Relaxed structures from a DFT study of anatase TiO2; (112) film at +1% biaxial strain

They can include metastable forms, forms that only their symmetry keeps from distorting, and reference structures, such as a clean host or a free molecule. Many lattices were held, and may come from another functional. Learned potentials proposed many of the starting structures, and made any amorphous part.

A crystal, started in the anatase structure (TiO2), relaxed in PBEsol while clamped as a (112) film:
{"group": "C2/c", "cell": {"a": 5.291, "b": 5.385, "c": 5.445, "beta": 118.08}, "sites": [["O", "8f", 0.208, 0.1218, 0.1635], ["Ti", "4e", 0, 0.1286, 0.75]]}

A crystal, started in the anatase structure (TiO2), relaxed in r2SCAN+rVV10 while clamped as a (112) film:
{"group": "C2/c", "cell": {"a": 5.3, "b": 5.392, "c": 5.435, "beta": 118.18}, "sites": [["O", "8f", 0.2083, 0.122, 0.1646], ["Ti", "4e", 0, 0.1288, 0.75]]}

A crystal, started in the anatase structure (TiO2), relaxed in LDA while clamped as a (112) film:
{"group": "C2/c", "cell": {"a": 5.252, "b": 5.345, "c": 5.394, "beta": 118.12}, "sites": [["O", "8f", 0.2085, 0.1217, 0.1644], ["Ti", "4e", 0, 0.1288, 0.75]]}
